Relaxed surfaces of Ni3Ir2Cu2Pb (P4/nmm)

Miller indices refer to the conventional cell with roughly a = 3.6 Å, c = 17.6 Å. A slab's termination, or an adsorbate's site, needn't be the most stable one. Unless it was free, the lattice is the bulk crystal's, which may come from another functional.

A (001) slab (8 Cu, 8 Ir, 12 Ni and 4 Pb atoms, net moment 0.6 μB), relaxed in r2SCAN:
32
Lattice="3.6887 0 0 0 3.6887 0 0 0 46.3841" pbc="T T F"
Pb 1.844 0 7.25
Cu 0 0 9.331
Cu 1.844 1.844 9.331
Ni 1.844 0 10.988
Ni 0 1.844 11.023
Ir 0 0 12.777
Ir 1.844 1.844 12.777
Ni 1.844 0 14.592
Ni 0 1.844 14.581
Ir 0 0 16.399
Ir 1.844 1.844 16.399
Ni 1.844 0 18.156
Ni 0 1.844 18.174
Cu 0 0 19.846
Cu 1.844 1.844 19.846
Pb 0 1.844 21.968
Pb 1.844 0 24.417
Cu 0 0 26.539
Cu 1.844 1.844 26.539
Ni 1.844 0 28.21
Ni 0 1.844 28.228
Ir 0 0 29.986
Ir 1.844 1.844 29.986
Ni 1.844 0 31.803
Ni 0 1.844 31.792
Ir 0 0 33.607
Ir 1.844 1.844 33.607
Ni 1.844 0 35.361
Ni 0 1.844 35.396
Cu 0 0 37.054
Cu 1.844 1.844 37.054
Pb 0 1.844 39.135

A (201) slab (24 Cu, 24 Ir, 36 Ni and 12 Pb atoms), relaxed in r2SCAN:
96
Lattice="3.6887 0 0 0 35.1847 0 0 0 25.6401" pbc="T T F"
Cu 0 12.607 7.341
Cu 0 30.2 7.341
Ni 1.844 14.206 7.617
Ni 1.844 31.798 7.617
Ir 0 15.909 7.923
Ir 0 33.501 7.923
Ni 1.844 0.074 8.337
Ni 1.844 17.666 8.337
Pb 0 10.047 8.557
Pb 0 27.64 8.557
Ir 0 1.835 8.735
Ir 0 19.427 8.735
Cu 1.844 12.111 8.99
Cu 1.844 29.703 8.99
Ni 1.844 3.534 9.247
Ni 1.844 21.126 9.247
Ni 0 13.791 9.376
Ni 0 31.383 9.376
Cu 0 5.127 9.693
Ir 1.844 15.527 9.672
Cu 0 22.719 9.693
Ir 1.844 33.12 9.672
Pb 1.844 7.158 9.871
Pb 1.844 24.75 9.871
Ni 0 17.26 10.105
Ni 0 34.852 10.105
Ir 1.844 1.42 10.47
Ir 1.844 19.012 10.47
Cu 0 11.718 10.769
Cu 0 29.311 10.769
Ni 0 3.093 10.946
Ni 0 20.685 10.946
Ni 1.844 13.392 11.139
Ni 1.844 30.985 11.139
Cu 1.844 4.769 11.393
Cu 1.844 22.362 11.393
Ir 0 15.111 11.511
Ir 0 32.703 11.511
Ni 1.844 16.84 11.905
Ni 1.844 34.432 11.905
Pb 0 9.2 12.036
Pb 0 26.792 12.036
Ir 0 0.971 12.31
Ir 0 18.564 12.31
Cu 1.844 11.324 12.523
Cu 1.844 28.916 12.523
Ni 1.844 2.687 12.741
Ni 1.844 20.279 12.741
Ni 0 12.972 12.899
Ni 0 30.564 12.899
Cu 0 4.335 13.117
Cu 0 21.927 13.117
Ir 1.844 14.687 13.33
Ir 1.844 32.28 13.33
Pb 1.844 6.459 13.604
Pb 1.844 24.051 13.604
Ni 0 16.411 13.735
Ni 0 34.003 13.735
Ir 1.844 0.548 14.129
Ir 1.844 18.14 14.129
Cu 0 10.889 14.247
Cu 0 28.482 14.247
Ni 0 2.266 14.501
Ni 0 19.859 14.501
Ni 1.844 12.566 14.694
Ni 1.844 30.158 14.694
Cu 1.844 3.94 14.871
Cu 1.844 21.533 14.871
Ir 0 14.239 15.17
Ir 0 31.832 15.17
Ni 1.844 15.991 15.535
Ni 1.844 33.584 15.535
Pb 0 8.501 15.769
Pb 0 26.093 15.769
Cu 1.844 10.532 15.947
Cu 1.844 28.124 15.947
Ir 0 0.131 15.968
Ir 0 17.724 15.968
Ni 1.844 1.868 16.264
Ni 1.844 19.46 16.264
Ni 0 12.125 16.393
Ni 0 29.717 16.393
Cu 0 3.548 16.65
Cu 0 21.14 16.65
Ir 1.844 13.824 16.905
Ir 1.844 31.416 16.905
Pb 1.844 5.611 17.084
Pb 1.844 23.204 17.084
Ni 0 15.585 17.303
Ni 0 33.177 17.303
Ir 1.844 17.343 17.717
Ir 1.844 34.935 17.717
Ni 0 1.453 18.023
Ni 0 19.045 18.023
Cu 1.844 3.052 18.299
Cu 1.844 20.644 18.299

A (101) slab (24 Cu, 24 Ir, 36 Ni and 12 Pb atoms), relaxed in r2SCAN:
96
Lattice="3.6887 0 0 0 36.1386 0 0 0 28.1723" pbc="T T F"
Cu 0 31.359 7.463
Ni 1.844 32.884 7.911
Pb 0 28.751 8.441
Ir 0 34.517 8.398
Ni 1.844 0.075 8.974
Cu 0 12.582 9.001
Cu 1.844 30.683 9.082
Ni 1.844 14.15 9.425
Ir 0 1.784 9.534
Ni 0 32.263 9.642
Ir 0 15.818 9.891
Pb 0 9.918 9.973
Ir 1.844 33.961 10.107
Ni 1.844 3.42 10.194
Ni 1.844 17.532 10.467
Cu 1.844 11.933 10.594
Ni 0 35.641 10.703
Cu 0 4.953 10.762
Cu 0 30.076 10.843
Ir 0 19.25 11.032
Pb 1.844 6.953 11.056
Ni 0 13.572 11.136
Ir 1.844 1.209 11.227
Ni 1.844 31.695 11.363
Ir 1.844 15.274 11.594
Ni 1.844 20.9 11.716
Pb 0 27.431 11.837
Ni 0 2.828 11.855
Ir 0 33.367 11.894
Ni 0 16.958 12.189
Cu 0 11.375 12.33
Cu 1.844 4.457 12.44
Cu 0 22.476 12.358
Cu 1.844 29.491 12.542
Ni 1.844 35.048 12.453
Ir 1.844 18.671 12.716
Ni 1.844 13.007 12.852
Pb 1.844 24.503 12.888
Ir 0 0.59 13.019
Ni 0 31.104 13.074
Ni 0 20.297 13.348
Pb 0 8.754 13.378
Ir 0 14.683 13.384
Ni 1.844 2.258 13.604
Ir 1.844 32.768 13.669
Ni 1.844 16.37 13.941
Cu 1.844 10.82 14.044
Cu 1.844 21.922 13.976
Cu 0 3.861 14.129
Cu 0 28.897 14.197
Ni 0 34.449 14.232
Ir 0 18.051 14.504
Ni 0 12.422 14.568
Ir 1.844 -0.002 14.788
Pb 1.844 5.927 14.794
Ni 1.844 30.522 14.824
Ni 1.844 19.716 15.098
Ir 1.844 14.091 15.153
Ni 0 1.674 15.32
Pb 0 26.317 15.285
Ir 0 32.148 15.457
Cu 0 21.328 15.631
Cu 0 10.223 15.733
Ni 0 15.771 15.719
Cu 1.844 3.306 15.842
Cu 1.844 28.344 15.815
Ni 1.844 33.861 15.983
Ni 1.844 11.853 16.318
Ir 1.844 17.453 16.278
Pb 1.844 23.388 16.335
Ni 0 29.919 16.456
Ir 0 35.545 16.579
Ni 0 19.124 16.809
Ir 0 13.471 16.945
Ni 1.844 1.109 17.037
Pb 0 7.727 17.116
Ir 1.844 31.569 17.14
Cu 1.844 20.744 17.329
Cu 1.844 9.728 17.41
Ni 1.844 15.178 17.469
Cu 0 2.748 17.578
Ni 0 33.287 17.705
Ni 0 11.26 17.979
Ir 0 16.858 18.065
Pb 1.844 4.762 18.199
Ir 1.844 35.001 18.282
Ni 1.844 18.556 18.531
Ir 1.844 12.897 18.638
Ni 0 0.531 18.748
Cu 0 20.136 19.09
Cu 1.844 2.099 19.172
Ni 0 14.606 19.198
Pb 1.844 22.068 19.731
Ir 1.844 16.302 19.775
Ni 0 17.936 20.261
Cu 1.844 19.461 20.709

A (100) slab (24 Cu, 24 Ir, 36 Ni and 12 Pb atoms), relaxed in r2SCAN with the first 34 atoms held:
96
Lattice="3.6887 0 0 0 34.5997 0 0 0 25.1632" pbc="T T F"
Pb 1.844 6.946 10.618
Pb 0 26.67 10.878
Cu 0 11.486 11.105
Cu 1.844 28.786 11.105
Ni 1.844 13.163 11.284
Ni 0 30.447 11.283
Ir 0 14.911 11.472
Ir 1.844 32.211 11.472
Ni 1.844 16.708 11.664
Ni 0 34.012 11.665
Ir 1.844 1.209 11.858
Ir 0 18.509 11.858
Ni 0 2.957 12.045
Ni 1.844 20.273 12.047
Cu 1.844 4.634 12.225
Cu 0 21.934 12.225
Pb 1.844 24.049 12.452
Pb 0 9.174 12.712
Cu 1.844 11.289 12.938
Cu 0 28.589 12.938
Ni 0 12.951 13.117
Ni 1.844 30.266 13.118
Ir 1.844 14.715 13.306
Ir 0 32.014 13.306
Ni 0 16.516 13.499
Ni 1.844 33.811 13.498
Ir 0 1.012 13.691
Ir 1.844 18.312 13.691
Ni 1.844 2.776 13.881
Ni 0 20.06 13.879
Cu 0 4.437 14.059
Cu 1.844 21.737 14.059
Pb 1.844 6.553 14.285
Pb 0 26.277 14.545
Pb 0 27.089 7.332
Cu 0 12 7.579
Cu 1.844 29.141 7.641
Ni 1.844 13.616 7.688
Ni 0 30.838 7.718
Ir 0 15.334 7.819
Ir 1.844 32.619 7.816
Ni 1.844 17.106 8.027
Ni 0 34.396 8.027
Ir 1.844 1.571 8.2
Ir 0 18.888 8.199
Ni 0 3.28 8.437
Ni 1.844 20.639 8.478
Cu 1.844 4.882 8.669
Cu 0 22.309 8.733
Pb 1.844 24.397 8.76
Pb 0 9.593 9.068
Cu 1.844 11.678 9.278
Cu 0 28.969 9.335
Ni 0 13.383 9.485
Ni 1.844 30.684 9.465
Ir 1.844 15.139 9.601
Ir 0 32.419 9.589
Ni 0 16.913 9.844
Ni 1.844 34.196 9.841
Ir 0 1.385 9.984
Ir 1.844 18.704 9.975
Ni 1.844 3.125 10.241
Ni 0 20.428 10.219
Cu 0 4.838 10.395
Cu 1.844 22.148 10.439
Cu 0 11.075 14.724
Cu 1.844 28.385 14.768
Ni 1.844 12.795 14.944
Ni 0 30.098 14.922
Ir 0 14.52 15.188
Ir 1.844 31.839 15.179
Ni 1.844 16.311 15.319
Ni 0 33.627 15.322
Ir 1.844 0.804 15.575
Ir 0 18.084 15.562
Ni 0 2.539 15.698
Ni 1.844 19.84 15.679
Cu 1.844 4.254 15.829
Cu 0 21.545 15.886
Pb 1.844 23.63 16.095
Pb 0 8.826 16.404
Cu 1.844 10.915 16.43
Cu 0 28.342 16.495
Ni 0 12.584 16.685
Ni 1.844 29.943 16.726
Ir 1.844 14.335 16.964
Ir 0 31.652 16.963
Ni 0 16.117 17.137
Ni 1.844 33.427 17.137
Ir 0 0.605 17.348
Ir 1.844 17.889 17.345
Ni 1.844 2.385 17.445
Cu 0 4.082 17.522
Ni 0 19.607 17.476
Cu 1.844 21.223 17.584
Pb 1.844 6.134 17.831

A (101) slab (24 Cu, 24 Ir, 36 Ni and 12 Pb atoms), relaxed in r2SCAN with the first 46 atoms held:
96
Lattice="3.6887 0 0 0 36.1386 0 0 0 27.7195" pbc="T T F"
Cu 0 11.373 11.373
Cu 1.844 29.443 11.373
Pb 1.844 24.531 11.731
Ir 0 0.593 11.78
Ir 1.844 18.662 11.78
Ni 1.844 12.979 11.889
Ni 0 31.033 11.885
Ni 1.844 2.281 12.323
Ni 0 20.336 12.318
Ir 0 14.653 12.428
Ir 1.844 32.722 12.428
Pb 0 8.783 12.477
Cu 0 3.872 12.835
Cu 1.844 21.941 12.835
Ni 1.844 16.373 12.981
Ni 0 34.446 12.983
Cu 1.844 10.809 13.129
Cu 0 28.878 13.129
Ir 1.844 0.028 13.536
Pb 1.844 5.897 13.486
Ir 0 18.097 13.536
Ni 0 12.399 13.64
Ni 1.844 30.483 13.645
Ni 0 1.702 14.074
Ni 1.844 19.786 14.079
Ir 1.844 14.088 14.184
Pb 0 26.288 14.233
Ir 0 32.157 14.184
Cu 1.844 3.307 14.591
Cu 0 21.376 14.591
Ni 0 15.812 14.738
Ni 1.844 33.877 14.737
Cu 0 10.244 14.885
Cu 1.844 28.313 14.885
Pb 1.844 23.402 15.242
Ir 1.844 17.532 15.292
Ir 0 35.602 15.292
Ni 1.844 11.849 15.401
Ni 0 29.904 15.396
Ni 1.844 1.152 15.835
Ni 0 19.206 15.83
Ir 0 13.523 15.939
Ir 1.844 31.593 15.939
Pb 0 7.654 15.989
Cu 0 2.742 16.346
Cu 1.844 20.812 16.346
Pb 0 28.889 7.225
Cu 0 12.66 7.993
Cu 1.844 30.676 7.994
Ni 1.844 14.188 8.444
Ni 0 32.173 8.469
Ir 0 15.825 8.941
Ir 1.844 33.89 8.938
Pb 0 10.052 8.974
Ni 1.844 17.515 9.52
Ni 0 35.58 9.523
Cu 1.844 11.982 9.606
Cu 0 30.007 9.681
Ir 1.844 1.128 10.047
Ir 0 19.198 10.05
Ni 0 13.563 10.172
Ni 1.844 31.647 10.165
Ni 0 2.748 10.597
Ir 1.844 15.262 10.643
Ni 1.844 20.844 10.644
Ir 0 33.317 10.629
Pb 0 27.405 10.73
Cu 1.844 4.304 11.144
Cu 0 22.47 11.223
Ni 1.844 35.003 11.245
Ni 0 16.941 11.252
Cu 1.844 9.715 16.496
Ni 1.844 15.244 16.467
Ni 0 33.32 16.475
Cu 0 27.881 16.575
Pb 1.844 4.78 16.989
Ni 0 11.341 17.075
Ir 0 16.923 17.077
Ni 1.844 29.437 17.123
Ir 1.844 35.007 17.09
Ni 1.844 18.622 17.547
Ni 0 0.538 17.555
Ir 1.844 12.987 17.669
Ir 0 31.057 17.673
Cu 1.844 2.178 18.039
Cu 0 20.203 18.114
Ni 0 14.67 18.2
Ni 1.844 32.744 18.197
Pb 1.844 22.133 18.745
Ir 1.844 16.36 18.779
Ir 0 34.433 18.781
Ni 1.844 0.012 19.251
Ni 0 17.997 19.275
Cu 0 1.507 19.726
Cu 1.844 19.526 19.726
Pb 1.844 3.293 20.496
